Relaxed crystal structures

CrTiO3(OH) (Pmc21), relaxed in r2SCAN+U:
{"group": "Pmc2_1", "cell": {"a": 2.948, "b": 4.724, "c": 9.733}, "sites": [["Cr", "2a", 0, 0.2072, 0], ["Ti", "2b", 0.5, 0.3026, 0.283], ["O", "2a", 0, 0.0852, 0.3585], ["O", "2a", 0, 0.4509, 0.1678], ["O", "2b", 0.5, 0.0153, 0.1034], ["O", "2b", 0.5, 0.415, 0.9135], ["H", "2b", 0.5, 0.1892, 0.6128]]}

CrTi2O5 (Cmcm), relaxed in r2SCAN+U:
{"group": "Cmcm", "cell": {"a": 3.79, "b": 9.691, "c": 9.933}, "sites": [["Cr", "4c", 0, 0.2011, 0.25], ["Ti", "8f", 0, 0.1285, 0.5652], ["O", "4c", 0, 0.7591, 0.25], ["O", "8f", 0, 0.0575, 0.1173], ["O", "8f", 0, 0.3203, 0.0735]]}

CrTi2O5 (Cmmm), relaxed in r2SCAN+U:
{"group": "Cmmm", "cell": {"a": 12.68, "b": 10.966, "c": 2.928}, "sites": [["Cr", "4g", 0.1209, 0, 0], ["Ti", "4i", 0, 0.2762, 0], ["Ti", "4f", 0.25, 0.25, 0.5], ["O", "4i", 0, 0.1145, 0], ["O", "8p", 0.2171, 0.14, 0], ["O", "8q", 0.0982, 0.3086, 0.5]]}

CrTi2O5 (P2/m), relaxed in r2SCAN+U:
{"group": "P2/m", "cell": {"a": 6.409, "b": 2.973, "c": 9.082, "beta": 98.05}, "sites": [["Cr", "1a", 0, 0, 0], ["Cr", "1e", 0.5, 0.5, 0], ["Ti", "2n", 0.2281, 0.5, 0.3297], ["Ti", "2m", 0.7263, 0, 0.3074], ["O", "2m", 0.7113, 0, 0.0868], ["O", "2m", 0.1765, 0, 0.192], ["O", "2n", 0.9172, 0.5, 0.3289], ["O", "2n", 0.5207, 0.5, 0.294], ["O", "2m", 0.2661, 0, 0.4716]]}
